Relaxed structures from a DFT study of Mg on Ga's site at the threading edge (a-type) dislocation in GaN (P63mc)

They can include metastable forms and reference structures, such as a clean host or a free molecule. Learned potentials proposed many of the starting structures, and made any amorphous part.

The defect in the dipole's cell (Ga339MgN340, charge +1), relaxed in r2SCAN:
680
Lattice="27.1054 0 -0.0001 1.511 27.6512 -0.0001 0 0 10.3674" pbc="T T T"
Ga 19.518 1.558 -0.001
Ga 22.859 1.605 -0.001
Ga 26.248 1.754 -0.001
Ga 17.97 9.8 0
Ga 21.073 9.762 0.002
Ga 24.168 9.84 0.002
Ga 27.197 10.041 0.001
Ga 19.516 12.53 0.003
Ga 22.581 12.547 0.005
Ga 25.59 12.756 0.002
Ga 1.445 13.057 -0.001
Ga 21.038 15.234 0.005
Ga 18.048 15.41 0
Ga 24.018 15.45 0.001
Ga 26.981 15.766 0.004
Ga 2.896 15.975 0.002
Ga 9.048 16.018 -0.001
Ga 5.97 16.059 -0.001
Ga 19.645 18.067 0
Ga 16.738 18.42 0.002
Ga 25.327 18.478 0.01
Ga 1.27 18.686 0.005
Ga 4.377 18.798 0.002
Ga 7.508 18.818 0
Ga 10.627 18.75 0
Ga 18.853 21.125 0.017
Ga 2.654 21.492 0
Ga 5.892 21.559 -0.001
Ga 21.018 23.713 0.01
Ga 17.524 23.906 0.008
Ga 24.54 23.919 0.008
Ga 27.948 24.106 0.002
Ga 4.198 24.245 -0.001
Ga 19.339 26.502 0.001
Ga 22.716 26.502 0.003
Ga 15.936 26.669 0.001
Ga 26.138 26.668 0.003
Ga 2.443 26.844 0.001
Ga 12.551 26.842 -0.001
N 5.21 7.798 1.948
N 6.779 7.811 1.949
N 17.975 9.808 1.945
N 21.078 9.768 1.945
N 24.173 9.848 1.945
N 14.904 9.954 1.945
N 27.211 10.053 1.943
N 11.877 10.151 1.942
N 3.033 10.38 1.923
N 8.942 10.424 1.921
N 5.986 10.654 1.898
N 19.525 12.54 1.937
N 22.579 12.558 1.939
N 16.501 12.698 1.94
N 25.58 12.773 1.942
N 13.51 12.922 1.942
N 1.433 13.072 1.938
N 10.533 13.142 1.935
N 4.436 13.299 1.928
N 7.525 13.32 1.927
N 21.049 15.241 1.927
N 18.045 15.403 1.932
N 24.014 15.46 1.936
N 15.091 15.693 1.942
N 26.965 15.788 1.946
N 12.091 15.887 1.94
N 2.88 15.995 1.941
N 9.058 16.037 1.938
N 5.967 16.074 1.939
N 19.616 18.007 1.887
N 22.447 18.101 1.925
N 16.722 18.454 1.943
N 13.698 18.627 1.941
N 1.272 18.7 1.947
N 4.377 18.805 1.946
N 7.51 18.824 1.945
N 10.629 18.761 1.943
N 18.646 21.199 1.913
N 15.499 21.315 1.942
N 26.562 21.353 1.947
N 12.322 21.45 1.95
N 19.52 1.533 1.964
N 16.189 1.591 1.965
N 22.857 1.573 1.965
N 26.248 1.722 1.964
N 12.813 1.75 1.963
N 2.558 1.908 1.966
N 9.419 1.927 1.966
N 5.993 2.087 1.972
N 17.879 4.278 1.958
N 21.164 4.262 1.959
N 24.473 4.331 1.96
N 14.583 4.373 1.959
N 0.73 4.491 1.962
N 11.238 4.538 1.962
N 4.167 4.707 1.97
N 7.815 4.728 1.971
N 19.523 7.004 1.952
N 22.734 7.024 1.953
N 16.32 7.072 1.952
N 25.957 7.139 1.953
N 13.117 7.215 1.953
N 2.093 7.36 1.951
N 9.89 7.417 1.95
N 25.337 18.498 1.953
N 23.341 21.156 1.955
N 2.669 21.485 1.953
N 9.116 21.538 1.951
N 5.895 21.552 1.952
N 21.03 23.646 1.99
N 17.508 23.907 1.972
N 24.538 23.883 1.976
N 14.136 24.068 1.959
N 27.948 24.08 1.964
N 4.194 24.222 1.961
N 10.808 24.212 1.959
N 7.506 24.268 1.959
N 19.349 26.468 1.972
N 22.712 26.462 1.973
N 15.936 26.646 1.965
N 26.134 26.629 1.967
N 2.439 26.811 1.964
N 12.552 26.817 1.963
N 5.829 26.966 1.965
N 9.178 26.968 1.965
Ga 17.847 0.683 2.592
Ga 21.191 0.679 2.593
Ga 14.466 0.836 2.592
Ga 24.583 0.824 2.593
Ga 0.888 1 2.593
Ga 11.081 1.008 2.592
Ga 4.308 1.171 2.59
Ga 7.679 1.174 2.589
Ga 16.213 3.442 2.59
Ga 19.518 3.383 2.591
Ga 22.831 3.423 2.591
Ga 12.876 3.592 2.59
Ga 26.186 3.563 2.591
Ga 2.484 3.75 2.595
Ga 9.495 3.771 2.594
Ga 5.995 3.967 2.595
Ga 17.905 6.121 2.591
Ga 21.134 6.104 2.591
Ga 14.681 6.217 2.59
Ga 24.375 6.172 2.591
Ga 0.532 6.328 2.59
Ga 11.445 6.38 2.588
Ga 3.82 6.531 2.59
Ga 8.173 6.556 2.591
Ga 19.517 8.84 2.594
Ga 16.396 8.912 2.593
Ga 22.651 8.858 2.595
Ga 25.762 8.972 2.596
Ga 13.319 9.058 2.593
Ga 1.703 9.184 2.595
Ga 10.29 9.25 2.593
Ga 4.611 9.555 2.587
Ga 7.377 9.573 2.586
Ga 17.972 11.635 2.594
Ga 21.056 11.589 2.596
Ga 24.138 11.671 2.597
Ga 14.939 11.795 2.592
Ga 27.156 11.891 2.593
Ga 11.945 12.002 2.589
Ga 3.008 12.199 2.591
Ga 8.973 12.245 2.588
Ga 5.988 12.41 2.589
Ga 19.504 14.346 2.593
Ga 22.582 14.357 2.602
Ga 16.49 14.526 2.591
Ga 25.588 14.594 2.596
Ga 13.526 14.771 2.588
Ga 1.439 14.899 2.594
Ga 10.531 14.973 2.589
Ga 4.447 15.101 2.593
Ga 7.508 15.123 2.591
Ga 21.016 17.005 2.603
Ga 18.062 17.217 2.574
Ga 24.029 17.245 2.6
Ga 15.144 17.541 2.588
Ga 26.937 17.617 2.6
Ga 12.122 17.723 2.588
Ga 2.859 17.816 2.594
Ga 5.953 17.893 2.591
Ga 9.056 17.859 2.59
Ga 16.994 20.305 2.561
Ga 25.114 20.322 2.592
Ga 13.865 20.458 2.583
Ga 28.223 20.522 2.591
Ga 4.307 20.631 2.589
Ga 10.695 20.591 2.586
Ga 7.505 20.652 2.588
Ga 19.144 22.931 2.597
Ga 22.873 22.968 2.613
Ga 15.761 23.138 2.583
Ga 26.313 23.173 2.595
Ga 2.562 23.315 2.59
Ga 12.433 23.283 2.585
Ga 5.865 23.386 2.589
Ga 9.145 23.373 2.587
Ga 21.024 25.562 2.593
Ga 17.592 25.737 2.593
Ga 24.466 25.734 2.592
Ga 14.201 25.904 2.59
Ga 27.885 25.916 2.593
Ga 4.168 26.064 2.59
Ga 7.505 26.112 2.589
Ga 10.835 26.054 2.589
Mg 19.676 19.764 2.683
Ga 22.443 19.753 2.727
N 17.91 6.127 4.544
N 21.128 6.112 4.544
N 14.707 6.218 4.542
N 24.35 6.179 4.543
N 0.449 6.321 4.539
N 11.531 6.367 4.539
N 3.562 6.49 4.519
N 8.436 6.512 4.519
N 19.515 8.839 4.538
N 16.4 8.905 4.537
N 22.645 8.858 4.538
N 13.339 9.043 4.535
N 25.744 8.965 4.536
N 1.663 9.166 4.53
N 10.332 9.226 4.53
N 4.539 9.541 4.499
N 7.453 9.559 4.499
N 17.967 11.627 4.533
N 21.057 11.588 4.535
N 24.144 11.667 4.535
N 14.937 11.783 4.533
N 27.16 11.88 4.534
N 11.942 11.982 4.533
N 3.004 12.195 4.522
N 8.979 12.239 4.521
N 5.989 12.375 4.509
N 19.501 14.341 4.524
N 22.593 14.36 4.531
N 16.494 14.526 4.529
N 25.592 14.594 4.533
N 13.52 14.751 4.533
N 1.443 14.891 4.532
N 10.525 14.963 4.53
N 4.452 15.086 4.527
N 7.5 15.108 4.526
N 21.048 17.003 4.519
N 18.098 17.245 4.513
N 23.993 17.284 4.524
N 15.16 17.523 4.533
N 26.916 17.613 4.541
N 12.127 17.713 4.535
N 2.852 17.809 4.537
N 5.948 17.889 4.535
N 9.052 17.852 4.535
N 21.824 19.876 4.544
N 17.168 20.257 4.53
N 24.916 20.303 4.541
N 13.919 20.454 4.543
N 28.167 20.522 4.548
N 4.289 20.636 4.545
N 10.709 20.592 4.543
N 7.502 20.657 4.543
N 9.145 23.386 4.549
N 17.844 0.703 4.559
N 21.194 0.701 4.559
N 14.468 0.856 4.556
N 24.583 0.852 4.556
N 0.886 1.028 4.557
N 11.083 1.03 4.556
N 4.312 1.203 4.561
N 7.674 1.204 4.56
N 19.518 3.398 4.552
N 22.828 3.442 4.552
N 16.214 3.457 4.551
N 12.885 3.605 4.551
N 26.177 3.583 4.552
N 2.47 3.764 4.559
N 9.51 3.781 4.559
N 5.994 4.026 4.571
N 20.265 19.858 4.593
N 19.212 22.952 4.574
N 22.853 22.963 4.579
N 15.788 23.133 4.554
N 26.29 23.17 4.561
N 2.551 23.33 4.554
N 12.442 23.294 4.55
N 5.86 23.4 4.55
N 21.03 25.586 4.57
N 17.602 25.749 4.561
N 24.464 25.758 4.56
N 14.207 25.921 4.555
N 27.879 25.939 4.557
N 4.168 26.09 4.556
N 7.504 26.133 4.554
N 10.833 26.077 4.555
Ga 4.885 7.715 5.083
Ga 7.111 7.733 5.084
Ga 16.184 1.618 5.182
Ga 19.518 1.559 5.183
Ga 22.859 1.606 5.183
Ga 12.815 1.773 5.182
Ga 26.248 1.754 5.183
Ga 2.556 1.935 5.182
Ga 9.424 1.948 5.181
Ga 5.995 2.122 5.179
Ga 17.878 4.294 5.181
Ga 21.161 4.28 5.181
Ga 14.588 4.388 5.178
Ga 24.466 4.352 5.18
Ga 0.712 4.507 5.177
Ga 11.259 4.548 5.175
Ga 4.122 4.735 5.182
Ga 7.865 4.755 5.183
Ga 19.52 7.009 5.181
Ga 22.72 7.03 5.181
Ga 16.33 7.074 5.18
Ga 25.913 7.141 5.179
Ga 13.163 7.212 5.176
Ga 1.947 7.35 5.178
Ga 10.041 7.404 5.177
Ga 17.971 9.801 5.184
Ga 21.073 9.763 5.186
Ga 24.168 9.841 5.187
Ga 14.908 9.944 5.182
Ga 27.197 10.041 5.185
Ga 11.894 10.134 5.181
Ga 3.014 10.376 5.178
Ga 8.968 10.42 5.176
Ga 5.99 10.577 5.164
Ga 19.517 12.531 5.188
Ga 22.581 12.548 5.192
Ga 16.494 12.69 5.183
Ga 25.591 12.756 5.188
Ga 13.501 12.9 5.181
Ga 1.446 13.056 5.184
Ga 10.527 13.129 5.18
Ga 4.453 13.268 5.181
Ga 7.515 13.29 5.18
Ga 21.038 15.231 5.198
Ga 18.052 15.415 5.183
Ga 24.023 15.447 5.197
Ga 15.081 15.668 5.181
Ga 26.983 15.765 5.19
Ga 12.083 15.868 5.182
Ga 2.897 15.975 5.186
Ga 9.049 16.018 5.183
Ga 5.97 16.059 5.183
Ga 19.652 18.077 5.216
Ga 22.425 18.067 5.233
Ga 16.743 18.421 5.179
Ga 25.332 18.474 5.204
Ga 13.709 18.609 5.183
Ga 1.272 18.685 5.192
Ga 4.378 18.798 5.186
Ga 7.509 18.818 5.183
Ga 10.629 18.75 5.183
Ga 18.858 21.139 5.209
Ga 23.24 21.174 5.228
Ga 15.586 21.292 5.177
Ga 26.505 21.342 5.193
Ga 2.655 21.492 5.185
Ga 9.121 21.543 5.181
Ga 12.345 21.45 5.18
Ga 5.893 21.559 5.183
Ga 21.019 23.719 5.204
Ga 17.521 23.911 5.191
Ga 24.547 23.931 5.199
Ga 14.143 24.081 5.183
Ga 27.951 24.106 5.188
Ga 4.198 24.245 5.184
Ga 10.809 24.229 5.181
Ga 7.507 24.285 5.182
Ga 19.34 26.504 5.186
Ga 22.716 26.504 5.187
Ga 15.935 26.67 5.186
Ga 26.14 26.671 5.187
Ga 2.444 26.844 5.185
Ga 12.551 26.841 5.183
Ga 5.835 26.994 5.182
Ga 9.175 26.993 5.181
N 19.52 1.533 7.148
N 16.19 1.59 7.148
N 22.857 1.574 7.149
N 12.815 1.748 7.147
N 26.249 1.724 7.147
N 2.559 1.908 7.149
N 9.42 1.926 7.149
N 17.879 4.278 7.142
N 21.164 4.263 7.142
N 24.473 4.332 7.143
N 14.583 4.373 7.143
N 0.73 4.493 7.146
N 11.239 4.537 7.146
N 19.523 7.006 7.136
N 22.734 7.026 7.137
N 16.32 7.074 7.136
N 25.956 7.141 7.137
N 13.118 7.215 7.137
N 2.093 7.36 7.134
N 9.89 7.417 7.134
N 5.211 7.798 7.132
N 6.779 7.81 7.133
N 17.976 9.812 7.129
N 21.078 9.773 7.129
N 24.171 9.853 7.13
N 14.905 9.956 7.129
N 27.211 10.053 7.127
N 11.877 10.15 7.126
N 3.034 10.379 7.106
N 8.942 10.423 7.105
N 5.987 10.654 7.081
N 19.526 12.554 7.122
N 22.574 12.573 7.125
N 16.504 12.704 7.124
N 25.581 12.774 7.126
N 13.51 12.921 7.125
N 1.434 13.07 7.122
N 10.533 13.142 7.119
N 4.436 13.298 7.112
N 7.526 13.319 7.111
N 21.039 15.282 7.114
N 18.05 15.425 7.115
N 24.021 15.471 7.126
N 15.087 15.69 7.125
N 26.97 15.785 7.13
N 12.09 15.885 7.124
N 2.883 15.994 7.124
N 9.058 16.036 7.122
N 5.968 16.073 7.122
N 19.576 18.1 7.119
N 22.486 18.128 7.122
N 16.701 18.445 7.118
N 25.357 18.5 7.137
N 13.69 18.626 7.125
N 1.28 18.698 7.131
N 4.38 18.804 7.129
N 7.51 18.824 7.128
N 10.626 18.761 7.127
N 18.599 21.156 7.129
N 23.457 21.175 7.139
N 15.501 21.302 7.128
N 26.569 21.341 7.14
N 12.32 21.45 7.132
N 2.673 21.484 7.137
N 9.115 21.539 7.135
N 5.896 21.552 7.136
N 14.138 24.064 7.143
N 27.951 24.08 7.148
N 4.195 24.222 7.144
N 10.809 24.211 7.142
N 7.506 24.268 7.143
N 15.939 26.64 7.15
N 2.44 26.812 7.148
N 12.553 26.816 7.146
N 5.829 26.966 7.149
N 9.179 26.968 7.148
N 5.993 2.087 7.156
N 4.167 4.707 7.154
N 7.816 4.728 7.154
N 21.033 23.645 7.175
N 17.515 23.89 7.154
N 24.551 23.901 7.16
N 19.349 26.465 7.156
N 22.713 26.464 7.157
N 26.137 26.635 7.151
Ga 19.903 19.925 7.707
Ga 22.133 19.953 7.701
Ga 17.847 0.681 7.776
Ga 21.191 0.679 7.776
Ga 14.467 0.832 7.776
Ga 24.585 0.826 7.777
Ga 0.889 1.001 7.777
Ga 11.081 1.006 7.776
Ga 4.308 1.171 7.773
Ga 7.679 1.173 7.773
Ga 16.213 3.441 7.774
Ga 19.518 3.383 7.775
Ga 22.83 3.424 7.775
Ga 12.877 3.591 7.774
Ga 26.187 3.564 7.775
Ga 2.484 3.75 7.779
Ga 9.496 3.771 7.778
Ga 5.995 3.967 7.779
Ga 17.905 6.122 7.775
Ga 21.134 6.105 7.775
Ga 14.681 6.218 7.773
Ga 24.375 6.173 7.775
Ga 0.531 6.33 7.773
Ga 11.446 6.38 7.772
Ga 3.82 6.531 7.774
Ga 8.173 6.556 7.774
Ga 19.517 8.843 7.778
Ga 16.398 8.914 7.777
Ga 22.65 8.861 7.779
Ga 25.76 8.975 7.779
Ga 13.32 9.059 7.776
Ga 1.702 9.185 7.779
Ga 10.29 9.25 7.777
Ga 4.611 9.555 7.771
Ga 7.378 9.573 7.769
Ga 17.975 11.641 7.777
Ga 21.056 11.597 7.779
Ga 24.135 11.68 7.78
Ga 14.942 11.798 7.775
Ga 27.155 11.892 7.777
Ga 11.945 12.001 7.773
Ga 3.009 12.198 7.774
Ga 8.973 12.244 7.772
Ga 5.989 12.409 7.772
Ga 19.507 14.364 7.778
Ga 22.576 14.382 7.782
Ga 16.495 14.534 7.773
Ga 25.587 14.599 7.779
Ga 13.524 14.768 7.772
Ga 1.44 14.898 7.777
Ga 10.53 14.973 7.772
Ga 4.448 15.1 7.776
Ga 7.508 15.123 7.775
Ga 21.033 17.069 7.774
Ga 18.047 17.237 7.774
Ga 24.02 17.28 7.788
Ga 15.132 17.535 7.771
Ga 26.941 17.617 7.782
Ga 12.118 17.722 7.772
Ga 2.863 17.814 7.778
Ga 5.954 17.893 7.775
Ga 9.054 17.859 7.773
Ga 16.983 20.265 7.775
Ga 25.08 20.314 7.79
Ga 13.862 20.457 7.765
Ga 28.223 20.52 7.774
Ga 4.308 20.631 7.773
Ga 10.694 20.591 7.769
Ga 7.505 20.652 7.772
Ga 19.155 22.926 7.786
Ga 22.896 22.949 7.789
Ga 15.762 23.126 7.767
Ga 26.315 23.165 7.774
Ga 2.562 23.315 7.773
Ga 12.433 23.282 7.769
Ga 5.865 23.386 7.772
Ga 9.145 23.373 7.771
Ga 21.028 25.558 7.778
Ga 17.595 25.727 7.777
Ga 24.469 25.74 7.78
Ga 14.203 25.9 7.774
Ga 27.885 25.916 7.776
Ga 4.168 26.064 7.774
Ga 7.506 26.112 7.773
Ga 10.836 26.054 7.772
N 17.844 0.702 9.743
N 21.194 0.7 9.743
N 14.468 0.855 9.739
N 24.583 0.85 9.74
N 0.886 1.028 9.741
N 11.083 1.03 9.74
N 4.312 1.203 9.744
N 7.674 1.204 9.744
N 19.518 3.397 9.736
N 22.828 3.441 9.736
N 16.214 3.456 9.735
N 12.885 3.605 9.735
N 26.177 3.582 9.736
N 2.47 3.764 9.742
N 9.51 3.781 9.742
N 17.91 6.126 9.728
N 21.128 6.111 9.728
N 14.706 6.217 9.726
N 24.35 6.179 9.727
N 0.449 6.321 9.723
N 11.531 6.366 9.723
N 3.562 6.49 9.703
N 8.436 6.512 9.703
N 19.515 8.838 9.721
N 16.4 8.904 9.72
N 22.645 8.858 9.722
N 13.338 9.043 9.718
N 25.744 8.965 9.719
N 1.663 9.166 9.714
N 10.332 9.226 9.714
N 4.539 9.541 9.683
N 7.453 9.559 9.683
N 17.966 11.626 9.716
N 21.057 11.586 9.718
N 24.144 11.666 9.718
N 14.936 11.782 9.716
N 27.159 11.88 9.718
N 11.942 11.982 9.716
N 3.003 12.195 9.706
N 8.979 12.239 9.704
N 5.989 12.375 9.693
N 19.499 14.339 9.709
N 22.591 14.357 9.712
N 16.491 14.522 9.711
N 25.591 14.594 9.718
N 13.519 14.75 9.717
N 1.442 14.892 9.717
N 10.524 14.962 9.714
N 4.451 15.086 9.711
N 7.5 15.108 9.71
N 21.047 16.996 9.684
N 18.08 17.234 9.699
N 23.988 17.285 9.721
N 15.155 17.522 9.718
N 26.915 17.614 9.726
N 12.124 17.713 9.719
N 2.852 17.809 9.722
N 5.947 17.888 9.719
N 9.051 17.852 9.719
N 17.14 20.254 9.731
N 13.91 20.455 9.726
N 28.169 20.523 9.733
N 4.289 20.636 9.729
N 10.706 20.592 9.727
N 7.502 20.657 9.727
N 19.212 22.949 9.748
N 15.786 23.135 9.737
N 26.291 23.173 9.743
N 2.55 23.331 9.738
N 12.441 23.295 9.734
N 5.86 23.401 9.734
N 9.144 23.387 9.733
N 17.602 25.746 9.744
N 24.462 25.754 9.748
N 14.207 25.922 9.739
N 27.879 25.939 9.741
N 4.168 26.09 9.74
N 7.504 26.133 9.738
N 10.832 26.078 9.738
N 5.994 4.026 9.755
N 20.242 19.848 9.757
N 21.807 19.862 9.754
N 24.917 20.309 9.752
N 22.852 22.954 9.762
N 21.03 25.584 9.754
Ga 4.885 7.715 10.267
Ga 7.111 7.733 10.268
Ga 5.99 10.577 10.348
Ga 16.184 1.618 10.366
Ga 12.815 1.773 10.365
Ga 2.556 1.935 10.366
Ga 9.424 1.948 10.365
Ga 5.995 2.122 10.362
Ga 17.878 4.293 10.364
Ga 21.161 4.279 10.365
Ga 14.588 4.388 10.362
Ga 24.466 4.351 10.363
Ga 0.712 4.507 10.36
Ga 11.259 4.548 10.359
Ga 4.122 4.735 10.366
Ga 7.865 4.755 10.366
Ga 19.52 7.009 10.365
Ga 22.72 7.03 10.365
Ga 16.33 7.074 10.363
Ga 25.913 7.141 10.362
Ga 13.163 7.212 10.36
Ga 1.947 7.35 10.362
Ga 10.041 7.404 10.361
Ga 14.907 9.943 10.365
Ga 11.894 10.134 10.365
Ga 3.013 10.376 10.361
Ga 8.968 10.42 10.36
Ga 16.493 12.688 10.366
Ga 13.501 12.9 10.364
Ga 10.527 13.128 10.364
Ga 4.453 13.268 10.365
Ga 7.515 13.29 10.364
Ga 15.08 15.667 10.365
Ga 12.082 15.868 10.366
Ga 22.408 18.107 10.352
Ga 13.706 18.61 10.366
Ga 23.182 21.134 10.365
Ga 15.577 21.294 10.357
Ga 26.498 21.343 10.359
Ga 9.119 21.544 10.365
Ga 12.342 21.451 10.363
Ga 14.142 24.082 10.365
Ga 10.808 24.229 10.365
Ga 7.507 24.286 10.366
Ga 5.835 26.994 10.365
Ga 9.175 26.993 10.365
